Relaxed structures from a DFT study of these cases:
- solid Al(hfac)3; molecular crystal, 4 formula units per primitive cell, hypothetical packing copied from the Cr analogue
- gaseous Al(hfac)3; 4 formula units per primitive cell, hypothetical packing copied from the Cr analogue

They can include metastable forms, forms that only their symmetry keeps from distorting, and reference structures, such as a clean host or a free molecule. Many lattices were held, and may come from another functional.

The crystal (AlC15H3O6F18), relaxed in rev-vdW-DF2 with the lattice free:
{"group": "P2_1/c", "cell": {"a": 8.766, "b": 12.875, "c": 20.578, "beta": 113.43}, "sites": [["Al", "4e", 0.2477, 0.0135, 0.2239], ["C", "4e", 0.0289, 0.2043, 0.2495], ["C", "4e", 0.0497, 0.6286, 0.3014], ["C", "4e", 0.1812, 0.7404, 0.1032], ["C", "4e", 0.2019, 0.204, 0.284], ["C", "4e", 0.21, 0.6431, 0.6206], ["C", "4e", 0.2381, 0.6374, 0.3452], ["C", "4e", 0.2463, 0.5773, 0.5747], ["C", "4e", 0.2512, 0.067, 0.651], ["C", "4e", 0.2652, 0.5735, 0.9225], ["C", "4e", 0.2735, 0.0284, 0.0906], ["C", "4e", 0.2886, 0.1017, 0.0343], ["C", "4e", 0.2887, 0.2138, 0.8407], ["C", "4e", 0.3308, 0.5584, 0.8643], ["C", "4e", 0.4376, 0.0466, 0.6708], ["C", "4e", 0.4986, 0.0612, 0.6181], ["F", "4e", 0.0467, 0.705, 0.1135], ["F", "4e", 0.1319, 0.1312, 0.9892], ["F", "4e", 0.1333, 0.6389, 0.901], ["F", "4e", 0.1588, 0.7188, 0.0356], ["F", "4e", 0.1588, 0.0388, 0.5829], ["F", "4e", 0.1805, 0.1457, 0.849], ["F", "4e", 0.193, 0.0161, 0.6938], ["F", "4e", 0.2135, 0.0201, 0.4377], ["F", "4e", 0.2276, 0.1711, 0.6569], ["F", "4e", 0.267, 0.6549, 0.4146], ["F", "4e", 0.3066, 0.7173, 0.3229], ["F", "4e", 0.3162, 0.6855, 0.1472], ["F", "4e", 0.3197, 0.5495, 0.3423], ["F", "4e", 0.3614, 0.0546, 0.9951], ["F", "4e", 0.3736, 0.2391, 0.4044], ["F", "4e", 0.3745, 0.1888, 0.0631], ["F", "4e", 0.383, 0.6112, 0.9835], ["F", "4e", 0.4007, 0.1596, 0.8235], ["H", "4e", 0.0433, 0.7352, 0.7391], ["H", "4e", 0.2491, 0.6076, 0.5259], ["H", "4e", 0.4134, 0.079, 0.5642], ["O", "4e", 0.0191, 0.0515, 0.1821], ["O", "4e", 0.1992, 0.6173, 0.6785], ["O", "4e", 0.2164, 0.5423, 0.8029], ["O", "4e", 0.2781, 0.0737, 0.1464], ["O", "4e", 0.3021, 0.1408, 0.2738], ["O", "4e", 0.4777, 0.5222, 0.765]]}

A free molecule (1 Al, 15 C, 18 F, 3 H and 6 O atoms), relaxed in rev-vdW-DF2:
43
pbc="F F F"
H 2.557 0.843 -3.615
H -2.987 -3.063 0.128
H 0.137 2.226 3.687
F 2.205 -2.795 -3.028
F 3.598 -1.289 -3.81
F 3.869 -2.084 -1.779
F -0.167 3.387 -3.131
F 1.834 3.082 -3.985
F 1.619 3.945 -1.974
F -2.265 -4.122 2.14
F -1.468 -2.478 3.366
F -0.096 -3.897 2.396
F -2.537 -2.073 -3.32
F -4.145 -2.488 -1.879
F -3.709 -0.418 -2.469
F 3.295 0.349 3.187
F 3.483 2.252 2.103
F 2.497 2.198 4.066
F -2.226 2.589 3.854
F -3.228 0.935 2.807
F -2.993 2.883 1.816
O 1.4 -0.976 -1.066
O 0.384 1.521 -1.175
O -0.185 -1.494 1.04
O -1.244 -0.582 -1.266
O 1.469 0.597 1.094
O -1.196 0.942 0.909
C 1.963 0.639 -2.73
C -2.183 -2.339 0.045
C 0.136 1.705 2.734
C 2.032 -0.612 -2.111
C 1.139 1.632 -2.195
C -1.187 -2.281 1.024
C -2.116 -1.487 -1.06
C 1.335 1.244 2.183
C -1.061 1.51 2.041
C 2.943 -1.705 -2.694
C 1.106 3.028 -2.839
C -1.257 -3.217 2.241
C -3.148 -1.619 -2.192
C 2.668 1.517 2.903
C -2.39 1.994 2.643
Al 0.118 0.002 -0.086

A free molecule (1 Al, 15 C, 18 F, 3 H and 6 O atoms), relaxed in rev-vdW-DF2:
43
pbc="F F F"
H 2.399 0.778 -3.642
H -2.898 -3.181 -0.035
H 0.242 2.338 3.708
F 2.134 -2.914 -2.76
F 3.286 -1.438 -3.909
F 3.894 -1.951 -1.861
F -0.254 3.243 -3.26
F 1.84 3.089 -3.908
F 1.357 3.975 -1.956
F -2.261 -4.227 2.016
F -1.301 -2.735 3.313
F -0.069 -4.103 2.11
F -2.44 -1.769 -3.411
F -3.989 -2.587 -2.08
F -3.812 -0.414 -2.356
F 3.284 0.281 3.283
F 3.583 2.116 2.11
F 2.598 2.215 4.071
F -2.086 2.826 3.88
F -3.211 1.216 2.896
F -2.834 3.103 1.832
O 1.342 -0.977 -1.007
O 0.389 1.543 -1.089
O -0.243 -1.491 1.079
O -1.284 -0.5 -1.199
O 1.471 0.556 1.167
O -1.182 0.993 1.005
C 1.85 0.601 -2.723
C -2.142 -2.401 -0.043
C 0.207 1.78 2.778
C 1.93 -0.64 -2.085
C 1.081 1.621 -2.156
C -1.187 -2.339 0.976
C -2.104 -1.468 -1.082
C 1.378 1.243 2.235
C -1.006 1.609 2.106
C 2.822 -1.749 -2.671
C 1.013 3 -2.834
C -1.211 -3.37 2.116
C -3.107 -1.566 -2.243
C 2.726 1.469 2.942
C -2.298 2.201 2.693
Al 0.091 0.024 -0.007
